Relaxed point defects in Sr4As2Se (I-42d)

Each is one defect in a periodic cell, named by the atoms that it adds and removes. Nearby atoms may have rearranged, and its site needn't be the most stable one. Unless it was free, the lattice is the bulk crystal's, which may come from another functional.

One Se vacancy (As20Se9Sr40), relaxed in r2SCAN:
69
Lattice="9.4576 0 -9.4397 0 -9.4576 -9.4397 4.7288 -4.7288 -33.039" pbc="T T T"
As 11.815 -10.696 -43.655
Sr 13.531 -7.713 -43.059
As 8.192 -11.829 -41.294
As 10.73 -7.084 -41.3
Sr 11.176 -10.112 -40.705
Sr 5.396 -12.457 -39.484
Sr 10.114 -6.44 -38.351
Sr 8.804 -12.472 -38.345
Se 9.456 -9.455 -37.762
Sr 6.441 -8.803 -37.166
As 5.981 -11.82 -36.552
Sr 12.467 -4.068 -35.979
Se 9.46 -4.727 -35.405
Sr 8.796 -11.177 -34.806
Sr 10.115 -7.738 -34.81
As 7.084 -8.186 -34.219
Sr 5.378 -11.165 -33.613
Sr 7.718 -5.382 -32.458
Sr 11.165 -4.075 -32.445
As 8.207 -11.817 -31.856
As 10.694 -7.093 -31.86
Sr 11.167 -10.119 -31.27
Sr 7.739 -8.788 -31.271
Se 4.728 -9.463 -30.666
Sr 4.065 -6.455 -30.046
As 7.092 -5.973 -29.495
As 11.821 -3.482 -29.499
Sr 10.115 -6.446 -28.911
Se 9.463 -9.461 -28.328
Sr 3.01 -10.116 -27.725
Sr 6.449 -8.807 -27.739
As 3.475 -7.095 -27.12
Sr 6.447 -5.392 -26.541
Se 9.463 -4.728 -25.96
Sr 10.119 -7.74 -25.378
As 2.362 -10.708 -24.779
As 7.091 -8.207 -24.799
Sr 4.068 -7.744 -24.18
Se 4.726 -4.727 -23.586
Sr 7.745 -5.38 -23.009
Sr 7.728 -8.791 -21.871
Se 4.719 -9.458 -21.251
Sr 4.072 -6.445 -20.651
Sr 5.386 -3.012 -20.648
As 7.104 -5.998 -20.062
Sr 8.807 -3.02 -19.471
Sr 3.024 -10.11 -18.304
Sr 6.472 -8.801 -18.298
As 3.495 -7.093 -17.702
As 5.98 -2.373 -17.702
Sr 6.454 -5.396 -17.111
Sr 3.017 -4.072 -17.11
Se 9.46 -4.727 -16.509
Sr 8.799 -1.721 -15.938
As 7.098 -8.213 -15.335
Sr 4.076 -7.736 -14.751
Sr 5.385 -1.721 -14.754
Se 4.73 -4.728 -14.159
Sr 7.736 -5.383 -13.566
Sr 1.721 -4.073 -13.574
As 1.244 -7.094 -12.985
As 8.212 -2.36 -12.983
Sr 4.062 -6.446 -11.208
Sr 5.396 -3.01 -11.21
As 2.37 -3.492 -10.621
Sr 0.657 -6.47 -10.02
Sr 3.009 -4.07 -7.669
As 2.368 -1.251 -5.924
Sr 1.729 -0.664 -2.992
